Relaxed structures from a DFT study of these cases:
- an O vacancy with added NH near the interface of amorphous SiO2 on amorphous InGaZnO4
- an O vacancy near the interface of amorphous SiO2 on amorphous InGaZnO4

They can include metastable forms and reference structures, such as a clean host or a free molecule. Learned potentials proposed many of the starting structures, and made any amorphous part.

A periodic cell (Ga20HIn20NO149Si35Zn20, charge +1, net moment 1 μB), relaxed in r2SCAN:
246
Lattice="11 0 0 0 11 0 0 0 26.3236" pbc="T T T"
O 6.869 4.559 0.012
Si 9.326 10.104 0.127
O 4.738 10.3 0.129
O 7.631 9.984 0.192
O 6.72 1.905 0.431
O 9.765 0.567 0.51
Zn 8.838 2.165 0.643
O 4.639 3.76 0.604
Zn 0.458 5.795 0.614
O 1.557 7.485 0.555
Ga 6.287 0.167 0.755
O 2.148 2.509 0.763
O 2.08 10.426 0.844
In 5.411 5.814 0.952
O 9.555 6.025 1.047
O 6.649 7.489 1.187
O 10.011 9.042 1.178
In 8.646 7.59 1.93
Ga 0.932 8.751 1.914
Zn 3.018 3.887 1.993
In 1.899 1.013 2.229
O 9.073 3.241 2.224
O 1.085 4.745 2.222
O 6.079 10.802 2.524
O 4.328 5.422 2.708
Zn 4.632 9.395 2.7
Ga 10.716 3.627 2.9
O 2.728 8.474 2.854
O 10.978 7.504 3.112
O 6.038 2.86 3.198
O 0.747 10.268 3.176
O 3.524 10.947 3.348
O 0.494 2.047 3.401
Zn 7.89 2.487 3.508
O 3.182 2.556 3.467
O 8.183 8.556 3.716
Ga 5.583 4.528 3.806
Zn 3.689 7.011 3.759
O 7.046 5.647 3.944
Zn 0.829 5.933 3.903
Zn 7.422 10.297 3.894
In 5.055 1.221 4.02
Ga 2.268 9.848 4.174
O 8.58 0.829 4.268
O 5.158 8.243 4.265
O 10.39 4.553 4.534
In 10.665 0.616 4.698
In 9.985 8.187 4.824
Zn 6.85 7.418 4.89
O 2.439 6.157 4.953
Ga 2.582 2.225 5.182
O 6.18 10.911 5.313
O 1.784 0.578 5.437
In 8.428 4.956 5.4
O 4.8 4.602 5.473
O 7.316 3.163 5.623
O 2.693 9.021 5.732
O 10.625 9.841 5.803
O 4.289 1.908 5.948
O 8.622 6.973 5.912
Zn 5.041 9.326 5.973
O 0.216 7.009 6.143
O 10.113 1.883 6.337
O 1.901 3.565 6.309
Zn 10.897 3.67 6.342
Ga 3.186 4.996 6.288
In 7.928 1.235 6.382
Ga 1.924 7.533 6.521
Ga 5.665 3.51 6.749
O 6.23 7.945 6.934
O 9.461 4.766 7.317
In 2.048 10.498 7.273
O 3.049 6.396 7.457
Ga 10.02 6.627 7.539
O 8.217 10.495 7.469
O 4.288 10.161 7.6
Ga 4.562 0.978 7.67
O 6.178 1.845 7.676
O 6.608 4.905 7.703
Zn 10.082 9.828 7.674
O 4.037 3.914 7.913
Ga 7.544 8.829 7.86
O 1.604 8.623 8.2
O 2.815 1.264 8.291
Zn 10.397 1.665 8.334
Zn 5.67 6.612 8.34
O 9.231 8.126 8.349
Ga 2.423 3.051 8.439
O 0.374 0.016 8.467
O 8.522 2.193 8.538
Ga 8.002 4.017 8.6
O 0.589 3.248 8.751
O 0.372 6.151 8.815
In 2.303 6.946 9.404
Ga 6.885 1.452 9.506
O 4.372 7.64 9.48
O 6.865 9.115 9.572
Ga 10.814 4.649 9.698
O 5.115 0.701 9.764
Zn 4.875 4.119 9.804
In 4.793 9.613 9.753
O 8.972 4.889 9.945
O 6.659 3.304 9.975
Zn 0.967 9.623 9.957
O 3.155 3.065 10.252
O 6.316 6.148 10.412
O 3.532 5.568 10.572
O 2.866 10.108 10.749
O 10.301 10.277 10.752
In 3.133 1.128 10.864
In 8.438 9.42 10.852
O 7.757 0.733 11.033
O 1.42 8.002 11.109
Ga 7.969 5.905 11.163
O 0.618 4.972 11.331
Ga 4.799 6.771 11.28
O 9.87 2.593 11.391
Zn 2.475 4.278 11.582
O 9.024 7.331 11.635
Ga 10.515 0.879 11.657
In 7.846 2.818 11.789
O 1.256 1.455 11.888
O 4.774 8.517 12.028
O 5.752 2.646 12.442
In 0.197 6.876 12.361
O 7.655 4.767 12.579
Zn 10.834 3.778 12.672
In 2.701 8.947 12.707
O 7.554 9.388 12.76
O 3.639 1.183 12.981
O 4.56 5.804 13.085
Zn 7.904 0.267 13.234
O 9.924 0.052 13.285
Si 5.142 1.517 13.456
O 2.453 4.238 13.479
O 2.187 6.942 13.461
Ga 5.767 9.171 13.521
O 5.945 0.13 13.592
O 10.302 5.463 13.637
Zn 8.532 7.885 13.579
O 10.441 8.405 13.654
In 5.971 4.362 13.772
O 1.354 10.251 13.812
O 8.215 2.102 13.906
Si 3.103 5.668 13.925
In 1.751 1.514 13.954
Si 10.782 9.914 14.103
O 10.888 2.576 14.174
O 6.627 7.754 14.447
O 4.048 9.234 14.475
O 5.21 2.47 14.807
Si 9.438 2.502 14.92
Si 9.776 5.417 15.163
O 8.655 6.615 15.345
O 9.087 3.993 15.467
O 6.366 5.247 15.514
O 3.458 5.657 15.513
H 5.627 2.179 15.645
Si 7.006 6.692 15.63
O 10.28 10.045 15.646
O 2.309 1.847 15.84
Si 4.021 9.596 16.075
O 9.585 1.522 16.19
O 0.011 5.661 16.154
O 5.332 10.522 16.265
O 2.71 10.374 16.598
O 7.835 10.671 16.57
Si 9.425 10.982 16.649
Si 3.58 5.1 17.034
O 4.243 8.321 17.019
Si 2.469 0.912 17.119
O 4.356 3.686 17.071
O 6.688 7.301 17.088
O 6.182 1.743 17.22
Si 6.441 0.121 17.253
O 2.08 4.936 17.634
Si 0.558 5.49 17.654
Si 5.279 7.434 17.889
Si 4.894 2.473 17.976
O 4.479 6.038 18.016
O 1.192 1.002 18.092
O 3.746 1.341 18.052
O 9.919 10.744 18.159
O 0.539 6.975 18.303
O 10.586 4.514 18.508
O 6.328 10.619 18.782
Si 10.906 0.715 19.006
O 10.047 2.053 19.301
O 5.713 8.103 19.306
N 5.456 3.144 19.432
O 2.558 8.041 19.664
Si 10.336 3.557 19.79
Si 1.083 7.367 19.76
Si 5.787 9.614 19.931
O 0.36 0.039 20.388
O 4.256 9.939 20.351
O 3.113 4.133 20.474
O 0.1 8.422 20.488
O 1.201 6.026 20.645
O 0.665 3.481 20.703
Si 4.688 3.924 20.732
O 9.116 4.107 20.725
O 5.29 5.414 20.938
Si 3.271 8.794 20.918
Si 1.729 4.591 21.143
Si 0.569 9.744 21.315
O 6.647 9.771 21.281
O 4.028 7.671 21.818
O 2.116 9.54 21.76
O 4.915 3.02 22.053
Si 5.007 6.434 22.159
Si 8.804 3.971 22.307
O 6.459 7.003 22.532
O 7.506 3.049 22.556
O 1.893 4.708 22.74
O 10.744 9.917 22.668
Si 6.682 10.371 22.81
O 6.016 0.845 22.872
O 8.896 8.063 22.884
Si 6.076 2.44 23.02
O 10.135 3.42 23.04
O 8.528 5.422 23.04
O 8.258 10.616 23.132
Si 7.864 6.896 23.277
O 4.357 5.556 23.385
Si 9.399 9.521 23.424
Si 2.901 5.052 23.941
O 6.013 9.396 23.89
O 5.751 2.888 24.546
Si 10.556 3.431 24.61
O 2.957 3.689 24.83
O 2.346 6.342 24.765
O 0.725 2.342 24.854
O 7.617 6.943 24.891
O 9.718 9.496 25
O 2.833 9.084 25.111
O 2.983 0.917 25.17
O 10.897 4.921 25.209
O 9.122 3.165 25.363
Si 2.232 2.361 25.467
In 8.712 5.265 25.685
Si 2.753 7.572 25.741
In 6.189 8.461 25.672
Si 3.144 10.469 25.938
Si 5.938 3.218 26.118
O 4.31 7.28 26.21

A periodic cell (Ga20HIn20NO149Si35Zn20, charge +2), relaxed in r2SCAN:
246
Lattice="11 0 0 0 11 0 0 0 26.3236" pbc="T T T"
Si 9.32 10.09 0.126
O 4.736 10.269 0.134
O 6.713 1.889 0.207
O 7.628 9.966 0.208
O 9.754 0.562 0.476
Zn 8.827 2.166 0.54
O 4.675 3.74 0.478
O 1.579 7.47 0.504
Zn 0.477 5.796 0.607
Ga 6.283 0.187 0.699
O 2.185 2.523 0.748
O 2.069 10.428 0.811
In 5.428 5.759 0.877
O 9.566 6.012 1.016
O 6.675 7.423 1.139
O 10.02 9.039 1.178
In 8.656 7.571 1.913
Ga 0.932 8.739 1.884
Zn 3.008 3.894 1.984
O 9.059 3.227 2.144
In 1.884 1.012 2.199
O 1.078 4.741 2.213
O 6.076 10.871 2.48
O 4.32 5.398 2.648
Zn 4.625 9.428 2.639
Ga 10.693 3.619 2.849
O 2.711 8.473 2.816
O 10.97 7.49 3.088
O 6.037 2.875 3.171
O 0.733 10.26 3.158
O 3.512 10.951 3.317
O 0.473 2.042 3.362
Zn 7.881 2.461 3.421
O 3.173 2.558 3.454
Zn 3.686 7.01 3.7
O 8.18 8.575 3.68
Ga 5.564 4.536 3.79
Zn 7.409 10.318 3.84
O 7.022 5.657 3.911
Zn 0.813 5.92 3.903
In 5.028 1.249 3.992
Ga 2.262 9.846 4.138
O 5.145 8.266 4.199
O 8.567 0.848 4.251
O 10.356 4.533 4.489
In 10.651 0.618 4.675
Zn 6.847 7.443 4.829
In 9.987 8.198 4.795
O 2.44 6.176 4.937
Ga 2.547 2.234 5.167
In 8.411 4.941 5.342
O 6.169 10.938 5.268
O 1.759 0.583 5.417
O 4.784 4.623 5.467
O 7.272 3.178 5.65
O 2.675 9.044 5.708
O 10.572 9.856 5.805
O 4.259 1.932 5.939
O 8.623 6.957 5.853
Zn 5.034 9.373 5.913
O 0.234 7.012 6.113
O 1.837 3.593 6.235
O 10.094 1.854 6.343
Zn 10.85 3.648 6.305
Ga 3.141 4.971 6.263
In 7.897 1.225 6.365
Ga 1.95 7.539 6.487
Ga 5.619 3.491 6.735
O 6.197 7.965 6.862
O 9.42 4.762 7.285
In 1.976 10.499 7.257
O 3.197 6.448 7.404
Ga 9.999 6.616 7.474
O 8.111 10.49 7.524
O 4.259 10.154 7.569
Ga 4.494 0.976 7.663
O 6.12 1.831 7.662
Zn 9.991 9.837 7.664
O 6.456 4.874 7.814
O 3.943 3.932 7.919
Ga 7.496 8.772 7.901
Zn 5.277 6.608 7.969
O 1.621 8.607 8.184
O 2.748 1.26 8.266
O 9.209 8.097 8.291
Zn 10.364 1.661 8.351
O 8.476 2.21 8.499
Ga 2.41 3.035 8.538
O 0.307 10.973 8.495
Ga 7.943 4.018 8.607
O 0.402 6.126 8.738
O 0.573 3.228 8.803
Ga 6.838 1.432 9.43
In 2.274 6.967 9.392
O 4.392 7.601 9.483
O 6.835 9.016 9.627
O 5.04 0.69 9.739
Ga 10.784 4.679 9.654
In 4.766 9.603 9.699
Zn 4.918 4.202 9.812
O 8.946 4.929 9.887
Zn 0.928 9.645 9.998
O 6.623 3.215 10.072
O 3.199 3.056 10.315
O 3.393 5.616 10.628
O 6.206 5.863 10.714
O 2.857 10.092 10.752
O 7.598 0.638 10.94
In 8.336 9.572 10.928
O 10.281 10.274 10.871
In 3.172 1.107 10.959
O 1.398 7.978 11.135
Ga 7.967 5.848 11.183
Ga 4.743 6.774 11.266
O 9.718 2.466 11.431
O 0.478 4.954 11.36
Zn 2.328 4.269 11.547
O 8.947 7.325 11.671
Ga 10.545 0.859 11.799
O 1.266 1.521 11.908
In 7.692 2.567 11.886
O 4.773 8.498 12.053
In 0.165 6.881 12.399
Zn 10.369 3.877 12.604
O 7.888 4.605 12.581
In 2.708 8.882 12.704
O 5.772 2.709 12.934
O 7.54 9.472 12.902
O 3.628 1.223 13.099
O 4.526 5.784 13.139
O 9.946 0.035 13.432
O 2.466 4.12 13.491
O 2.169 6.825 13.553
Zn 8.533 7.882 13.567
Ga 5.774 9.134 13.551
In 6.146 4.612 13.695
O 10.241 5.523 13.715
O 10.408 8.375 13.72
O 1.406 10.135 13.717
O 5.911 0.164 13.836
Zn 7.929 0.173 13.788
Si 5.05 1.528 13.803
In 1.785 1.992 13.904
Si 3.103 5.559 13.964
O 8.195 2.064 14.08
O 10.801 2.703 14.111
Si 10.879 9.869 14.136
O 6.695 7.606 14.399
O 4.124 9.114 14.514
Si 9.461 2.52 15.008
O 4.763 2.251 15.274
Si 9.817 5.425 15.266
O 9.131 4 15.608
O 6.414 5.204 15.595
O 3.544 5.382 15.561
O 8.707 6.599 15.571
Si 7.063 6.665 15.695
O 10.512 10.014 15.725
O 1.878 1.825 15.893
Si 4.037 9.532 16.085
O 9.697 1.488 16.228
O 0.141 5.64 16.157
O 2.695 10.339 16.429
O 5.402 10.363 16.387
O 7.977 10.55 16.417
Si 9.565 10.932 16.642
Si 4.923 2.122 16.879
Si 2.342 0.817 17.023
Si 3.626 5.111 17.138
O 6.634 7.362 17.081
O 4.139 8.281 17.087
O 6.41 1.586 17.192
Si 6.627 10.963 17.235
O 4.655 3.701 17.541
O 3.78 1.322 17.643
O 2.149 4.84 17.693
Si 0.641 5.493 17.67
Si 5.26 7.483 17.929
O 4.5 6.06 18.076
O 9.919 10.717 18.192
O 1.31 0.774 18.252
O 0.719 6.989 18.279
O 10.623 4.564 18.507
H 6.3 3.978 18.606
N 5.4 3.573 18.846
O 6.607 10.492 18.77
Si 10.918 0.663 19.056
O 10.127 2.066 19.215
O 5.742 8.092 19.342
Si 1.248 7.382 19.75
O 2.698 8.103 19.666
Si 10.39 3.555 19.753
Si 5.926 9.606 19.944
O 3.152 3.963 20.302
O 4.401 10.015 20.324
Si 4.735 4.036 20.446
O 0.214 0.035 20.497
O 0.246 8.394 20.51
O 1.41 5.999 20.56
O 0.715 3.471 20.657
O 9.168 4.099 20.683
O 5.165 5.55 20.797
Si 3.381 8.903 20.913
Si 1.835 4.533 21.055
O 6.773 9.723 21.292
Si 0.627 9.739 21.355
O 5.278 3.048 21.595
O 2.212 9.687 21.694
O 4.092 7.786 21.864
Si 5.022 6.487 22.116
Si 8.919 3.985 22.286
O 6.515 6.962 22.437
O 7.682 3.002 22.554
O 2.039 4.649 22.636
O 6.093 0.861 22.741
Si 6.187 2.462 22.829
O 8.919 8.076 22.832
O 10.866 9.806 22.751
Si 6.784 10.393 22.794
O 10.274 3.482 22.996
O 8.595 5.434 22.989
O 8.364 10.645 23.103
Si 7.903 6.899 23.224
O 4.42 5.551 23.319
Si 9.453 9.5 23.428
Si 2.962 5.053 23.887
O 6.106 9.445 23.889
O 5.711 2.946 24.314
Si 10.629 3.452 24.585
O 2.386 6.36 24.664
O 0.771 2.339 24.842
O 2.98 3.702 24.791
O 7.64 6.948 24.83
O 9.697 9.443 25.011
O 2.847 9.086 25.078
O 3.03 0.924 25.163
O 10.959 4.935 25.195
O 9.174 3.182 25.287
Si 2.278 2.37 25.452
In 8.746 5.275 25.637
Si 2.773 7.565 25.687
In 6.218 8.445 25.653
Si 5.935 3.22 25.913
Si 3.151 10.463 25.92
O 6.875 4.55 26.147
O 4.331 7.26 26.155

A periodic cell (Ga20HIn20NO149Si35Zn20, charge +2), relaxed in r2SCAN:
246
Lattice="11 0 0 0 11 0 0 0 26.3236" pbc="T T T"
Si 9.311 10.091 0.101
O 4.738 10.309 0.065
O 7.619 9.975 0.187
O 9.757 0.571 0.399
O 6.701 1.894 0.391
Zn 8.816 2.152 0.591
O 4.607 3.751 0.571
Zn 0.471 5.809 0.597
O 1.554 7.5 0.553
Ga 6.265 0.158 0.733
O 2.112 2.52 0.732
O 2.09 10.438 0.832
In 5.392 5.804 0.944
O 9.579 6.024 1.074
O 6.704 7.429 1.124
O 10.004 9.064 1.179
In 8.668 7.596 1.948
Ga 0.924 8.759 1.915
Zn 2.988 3.892 1.983
In 1.891 1.024 2.212
O 9.051 3.24 2.163
O 1.069 4.752 2.203
O 6.054 10.798 2.501
O 4.307 5.423 2.692
Zn 4.606 9.405 2.721
Ga 10.687 3.634 2.865
O 2.711 8.483 2.856
O 10.952 7.514 3.106
O 6.015 2.87 3.166
O 0.732 10.277 3.159
O 3.509 10.956 3.347
O 0.456 2.048 3.357
O 3.15 2.557 3.447
Zn 7.871 2.509 3.474
O 8.162 8.571 3.71
Ga 5.565 4.534 3.799
Zn 3.666 7.011 3.756
O 7.026 5.653 3.932
Zn 0.799 5.933 3.898
Zn 7.408 10.313 3.869
In 5.04 1.235 4.007
O 8.562 0.851 4.246
Ga 2.245 9.867 4.173
O 5.141 8.239 4.265
O 10.357 4.547 4.506
In 10.648 0.628 4.671
In 9.964 8.2 4.823
O 2.413 6.158 4.943
Zn 6.835 7.42 4.895
Ga 2.564 2.23 5.175
O 6.173 10.916 5.288
O 1.756 0.582 5.417
In 8.403 4.957 5.399
O 4.775 4.606 5.461
O 7.293 3.164 5.59
O 2.656 9.027 5.725
O 10.588 9.865 5.791
O 4.27 1.911 5.926
O 8.601 6.975 5.89
Zn 5.038 9.329 5.968
O 0.196 7.021 6.126
O 10.109 1.878 6.333
O 1.874 3.573 6.286
Zn 10.88 3.679 6.324
Ga 3.162 4.996 6.287
In 7.909 1.241 6.36
Ga 1.905 7.532 6.505
Ga 5.641 3.516 6.738
O 6.223 7.95 6.937
O 9.458 4.778 7.307
In 2.017 10.5 7.262
O 3.03 6.408 7.445
Ga 10.007 6.637 7.526
O 8.172 10.518 7.494
O 6.15 1.842 7.634
O 4.269 10.154 7.574
Ga 4.527 0.975 7.661
O 6.599 4.91 7.679
Zn 10.042 9.846 7.654
O 4.013 3.92 7.906
Ga 7.525 8.834 7.883
O 2.77 1.264 8.233
O 1.581 8.642 8.203
Zn 10.372 1.681 8.339
Zn 5.665 6.606 8.347
O 9.227 8.142 8.314
O 0.326 0.017 8.482
O 8.508 2.222 8.482
Ga 2.412 3.043 8.452
Ga 7.977 4.032 8.605
O 0.577 3.251 8.759
O 0.366 6.167 8.795
Ga 6.847 1.452 9.428
In 2.298 6.955 9.395
O 4.368 7.622 9.485
O 6.853 9.076 9.599
O 5.069 0.7 9.71
Ga 10.787 4.675 9.662
In 4.776 9.602 9.733
Zn 4.864 4.121 9.823
O 8.953 4.894 9.944
O 6.642 3.284 9.951
Zn 0.947 9.621 9.96
O 3.164 3.04 10.248
O 6.279 6.078 10.423
O 3.479 5.566 10.583
O 2.854 10.108 10.725
O 10.34 10.307 10.824
O 7.712 0.686 10.892
In 3.161 1.117 10.939
In 8.401 9.554 10.877
O 1.398 8.001 11.089
Ga 7.931 5.861 11.206
O 0.548 4.966 11.329
Ga 4.783 6.733 11.303
O 9.807 2.518 11.403
Zn 2.381 4.259 11.523
O 8.966 7.321 11.647
Ga 10.602 0.885 11.783
In 7.783 2.701 11.796
O 1.294 1.591 11.942
O 4.779 8.496 12.033
In 0.161 6.891 12.347
O 5.766 2.52 12.406
Zn 10.617 3.819 12.618
O 7.636 4.67 12.589
In 2.715 8.924 12.707
O 7.578 9.467 12.803
O 3.632 1.107 13.034
O 4.577 5.717 13.072
O 9.935 0.043 13.358
O 2.196 6.856 13.4
Si 5.12 1.524 13.55
O 2.459 4.153 13.455
Ga 5.77 9.184 13.523
Zn 7.925 0.226 13.596
O 10.241 5.485 13.634
Zn 8.525 7.899 13.553
O 5.949 0.13 13.685
O 10.418 8.385 13.668
O 1.386 10.171 13.716
In 5.979 4.253 13.873
Si 3.124 5.606 13.887
In 1.914 2.002 13.966
O 8.233 2.099 13.988
O 10.874 2.662 14.147
Si 10.854 9.884 14.101
O 6.679 7.752 14.404
O 4.094 9.181 14.494
O 5.087 2.562 14.78
Si 9.474 2.529 14.969
Si 9.774 5.439 15.18
O 8.678 6.636 15.426
O 9.114 4.01 15.543
O 6.376 5.292 15.539
O 3.451 5.598 15.48
Si 7.025 6.725 15.632
O 10.413 10.024 15.665
O 2.177 2.001 15.946
O 0.072 5.676 16.107
Si 4.069 9.635 16.066
O 9.7 1.519 16.208
O 5.411 10.509 16.277
O 2.768 10.484 16.478
O 7.934 10.659 16.477
Si 9.525 10.964 16.622
Si 3.629 5.091 17.006
Si 2.526 0.971 17.106
O 4.49 3.72 17.07
O 6.66 7.389 17.058
O 4.203 8.397 17.083
Si 6.553 0.093 17.232
O 6.383 1.703 17.345
O 2.126 4.9 17.617
Si 0.636 5.529 17.593
Si 5.054 2.461 17.912
Si 5.262 7.476 17.883
O 3.855 1.378 17.967
O 4.473 6.072 17.981
O 9.983 10.713 18.146
O 1.336 0.912 18.203
O 0.627 7.005 18.252
O 10.614 4.576 18.469
O 6.485 10.498 18.738
Si 10.98 0.652 18.997
O 10.145 2.046 19.192
O 5.716 8.056 19.336
N 5.502 3.209 19.376
O 2.626 8.118 19.621
Si 10.444 3.526 19.651
Si 1.174 7.412 19.706
Si 5.87 9.581 19.912
H 8.146 3.799 20.119
O 4.352 9.974 20.344
O 3.053 3.987 20.44
O 0.281 0.057 20.452
O 0.169 8.428 20.462
O 8.993 3.934 20.593
O 1.322 6.055 20.565
Si 4.65 3.883 20.669
O 0.556 3.597 20.771
O 5.165 5.4 20.918
Si 3.328 8.856 20.891
Si 1.752 4.623 21.129
Si 0.599 9.743 21.327
O 6.727 9.746 21.266
O 2.166 9.619 21.712
O 4.013 7.703 21.816
O 4.903 2.978 21.996
Si 4.967 6.443 22.137
Si 8.752 3.936 22.347
O 7.461 3.026 22.49
O 6.444 6.976 22.455
O 1.902 4.761 22.716
O 10.803 9.836 22.704
O 8.533 5.451 22.805
O 8.876 8.064 22.829
Si 6.742 10.347 22.79
O 6.031 0.807 22.862
Si 6.029 2.398 23
O 10.114 3.417 22.985
O 8.316 10.631 23.105
Si 7.849 6.891 23.2
O 4.355 5.576 23.39
Si 9.416 9.492 23.412
Si 2.902 5.068 23.942
O 6.099 9.348 23.862
O 5.734 2.886 24.51
Si 10.534 3.45 24.584
O 0.703 2.365 24.807
O 2.941 3.684 24.791
O 2.34 6.337 24.786
O 7.621 6.857 24.81
O 9.679 9.416 24.994
O 2.955 0.922 25.137
O 2.82 9.086 25.092
O 10.857 4.942 25.173
O 9.082 3.182 25.298
Si 2.209 2.365 25.441
Si 2.752 7.586 25.742
In 6.212 8.438 25.657
In 8.691 5.269 25.755
Si 3.137 10.477 25.912
Si 5.908 3.207 26.096
O 4.312 7.294 26.209
O 6.842 4.541 26.32

A periodic cell (Ga20HIn20NO149Si35Zn20, charge +2), relaxed in r2SCAN:
246
Lattice="11 0 0 0 11 0 0 0 26.3236" pbc="T T T"
O 6.89 4.546 0.021
Si 9.326 10.097 0.12
O 4.745 10.282 0.104
O 7.634 9.971 0.183
O 6.734 1.893 0.447
O 9.765 0.559 0.52
O 1.555 7.475 0.519
Zn 8.844 2.163 0.628
O 4.652 3.75 0.596
Zn 0.451 5.792 0.587
Ga 6.29 0.153 0.739
O 2.166 2.507 0.746
O 2.085 10.412 0.825
In 5.402 5.808 0.916
O 9.542 6.027 1.008
O 6.617 7.498 1.168
O 10.008 9.037 1.177
In 8.613 7.586 1.881
Ga 0.935 8.741 1.877
Zn 3.021 3.879 1.975
In 1.9 1.006 2.201
O 9.066 3.234 2.217
O 1.078 4.738 2.201
O 6.071 10.791 2.511
O 4.321 5.42 2.687
Zn 4.632 9.382 2.672
O 2.748 8.463 2.829
Ga 10.714 3.621 2.882
O 0.003 7.494 3.088
O 6.026 2.857 3.189
O 0.748 10.251 3.156
O 3.522 10.937 3.334
O 0.481 2.031 3.366
O 3.167 2.548 3.456
Zn 7.875 2.494 3.498
Zn 3.692 6.999 3.744
O 8.177 8.555 3.68
Ga 5.571 4.529 3.789
O 7.034 5.646 3.934
Zn 0.839 5.92 3.873
Zn 7.423 10.295 3.863
In 5.042 1.218 4.003
Ga 2.27 9.831 4.144
O 8.57 0.833 4.262
O 5.162 8.237 4.273
O 10.39 4.538 4.524
In 10.664 0.609 4.665
In 9.986 8.183 4.774
O 2.435 6.156 4.947
Zn 6.856 7.418 4.883
Ga 2.571 2.219 5.175
O 6.193 10.902 5.291
O 1.762 0.572 5.423
In 8.427 4.948 5.379
O 4.788 4.593 5.458
O 7.317 3.158 5.602
O 2.666 9.018 5.715
O 10.556 9.85 5.777
O 4.275 1.89 5.931
O 8.611 6.972 5.863
Zn 5.047 9.321 5.967
O 0.2 7.024 6.117
O 10.121 1.865 6.338
O 1.891 3.562 6.302
Zn 10.891 3.672 6.333
Ga 3.181 4.989 6.29
In 7.919 1.229 6.366
Ga 1.916 7.517 6.486
Ga 5.659 3.514 6.735
O 6.239 7.95 6.941
O 9.46 4.78 7.303
In 2.034 10.493 7.255
O 3.038 6.405 7.445
Ga 10.012 6.638 7.513
O 8.17 10.531 7.541
O 6.161 1.839 7.632
Zn 10.042 9.834 7.639
O 4.282 10.15 7.568
Ga 4.535 0.973 7.665
O 6.599 4.913 7.683
O 4.027 3.915 7.904
Ga 7.528 8.838 7.905
O 1.58 8.644 8.194
O 2.776 1.258 8.253
Zn 10.377 1.675 8.339
Zn 5.657 6.605 8.346
O 9.229 8.136 8.307
Ga 2.414 3.047 8.437
O 0.328 0.009 8.474
O 8.521 2.229 8.488
Ga 7.981 4.038 8.603
O 0.575 3.251 8.757
O 0.369 6.164 8.783
Ga 6.858 1.448 9.422
In 2.29 6.963 9.389
O 4.364 7.625 9.482
O 6.854 9.062 9.623
O 5.077 0.694 9.705
Ga 10.78 4.679 9.657
Zn 4.869 4.127 9.823
In 4.777 9.6 9.752
O 6.648 3.278 9.948
O 8.946 4.915 9.94
Zn 0.93 9.626 9.945
O 3.16 3.055 10.24
O 6.251 6.06 10.428
O 3.455 5.578 10.578
O 2.838 10.111 10.712
O 10.329 10.32 10.813
O 7.713 0.685 10.896
In 3.136 1.123 10.903
In 8.396 9.547 10.909
O 1.368 8.018 11.078
Ga 7.911 5.864 11.206
O 0.529 4.977 11.327
Ga 4.761 6.734 11.312
O 9.793 2.535 11.398
Zn 2.366 4.268 11.515
O 8.934 7.332 11.657
Ga 10.583 0.898 11.781
In 7.769 2.702 11.805
O 1.276 1.602 11.919
O 4.758 8.507 12.028
O 5.743 2.521 12.382
In 0.15 6.906 12.355
Zn 10.597 3.843 12.62
O 7.62 4.672 12.59
In 2.69 8.95 12.709
O 7.568 9.47 12.841
O 3.608 1.093 12.996
O 4.552 5.719 13.065
O 9.9 0.05 13.343
O 2.429 4.167 13.446
O 2.18 6.873 13.377
Si 5.091 1.518 13.517
Ga 5.733 9.185 13.534
Zn 7.902 0.222 13.649
O 10.241 5.503 13.644
Zn 8.503 7.888 13.581
O 5.927 0.13 13.667
O 10.397 8.403 13.667
O 1.351 10.2 13.712
In 1.895 2.006 13.942
In 5.952 4.254 13.868
Si 3.098 5.62 13.888
O 8.202 2.101 13.983
O 10.843 2.665 14.125
Si 10.821 9.903 14.109
O 6.619 7.727 14.374
O 4.051 9.207 14.491
O 5.042 2.561 14.738
Si 9.447 2.546 14.962
Si 9.752 5.456 15.189
O 8.636 6.652 15.383
O 9.07 4.028 15.507
O 6.353 5.279 15.536
O 3.42 5.631 15.473
Si 6.981 6.722 15.62
O 10.364 10.052 15.665
O 2.152 2.004 15.915
O 0.011 5.69 16.149
Si 4.021 9.657 16.072
O 9.679 1.547 16.2
O 5.367 10.53 16.263
O 7.888 10.714 16.441
O 2.717 10.5 16.49
Si 9.485 -0.001 16.633
O 4.403 3.726 17.047
Si 3.579 5.104 17.005
O 6.618 7.405 17.03
Si 2.455 0.992 17.11
O 4.167 8.412 17.074
Si 6.506 0.134 17.213
O 6.309 1.744 17.295
O 2.081 4.914 17.604
Si 0.575 5.507 17.645
Si 4.978 2.488 17.886
Si 5.228 7.49 17.875
O 3.781 1.407 17.972
O 4.445 6.085 17.966
O 1.235 0.974 18.16
O 9.914 10.76 18.158
O 0.599 6.994 18.289
O 10.59 4.545 18.504
O 6.454 10.545 18.72
Si 10.909 0.711 19.025
O 10.059 2.066 19.29
O 5.711 8.087 19.308
N 5.507 3.063 19.426
H 6.499 2.906 19.577
O 2.627 8.102 19.633
Si 1.185 7.368 19.737
Si 10.348 3.571 19.775
Si 5.857 9.61 19.898
O 4.338 9.983 20.334
O 0.301 0.012 20.412
O 3.14 3.933 20.353
O 0.187 8.37 20.523
O 1.391 5.994 20.552
O 0.665 3.495 20.696
Si 4.706 3.867 20.702
O 9.114 4.105 20.711
O 5.195 5.399 20.904
Si 3.336 8.847 20.895
Si 1.82 4.535 21.063
O 6.722 9.771 21.246
Si 0.611 9.725 21.324
O 2.177 9.603 21.726
O 4.065 7.707 21.806
O 4.942 3.053 22.082
Si 5.017 6.443 22.126
Si 8.828 3.967 22.301
O 6.506 6.965 22.428
O 7.525 3.047 22.532
O 2.027 4.673 22.653
O 10.807 9.86 22.695
O 6.058 0.84 22.846
Si 6.734 10.367 22.775
O 8.917 8.048 22.887
Si 6.102 2.433 23.021
O 10.158 3.408 23.025
O 8.555 5.409 23.058
O 8.309 10.611 23.112
Si 7.869 6.889 23.248
O 4.415 5.599 23.403
Si 9.435 9.503 23.419
O 6.057 9.38 23.842
Si 2.954 5.053 23.905
O 5.791 2.864 24.554
Si 10.574 3.418 24.596
O 2.341 6.334 24.712
O 0.749 2.34 24.84
O 2.981 3.696 24.813
O 7.575 6.928 24.857
O 9.73 9.486 25.002
O 2.833 9.079 25.082
O 3.002 0.915 25.159
O 10.901 4.914 25.189
O 9.138 3.149 25.349
Si 2.259 2.365 25.447
In 8.71 5.259 25.634
In 6.17 8.457 25.633
Si 2.746 7.56 25.695
Si 3.147 10.46 25.912
Si 5.959 3.207 26.123
O 4.301 7.267 26.173
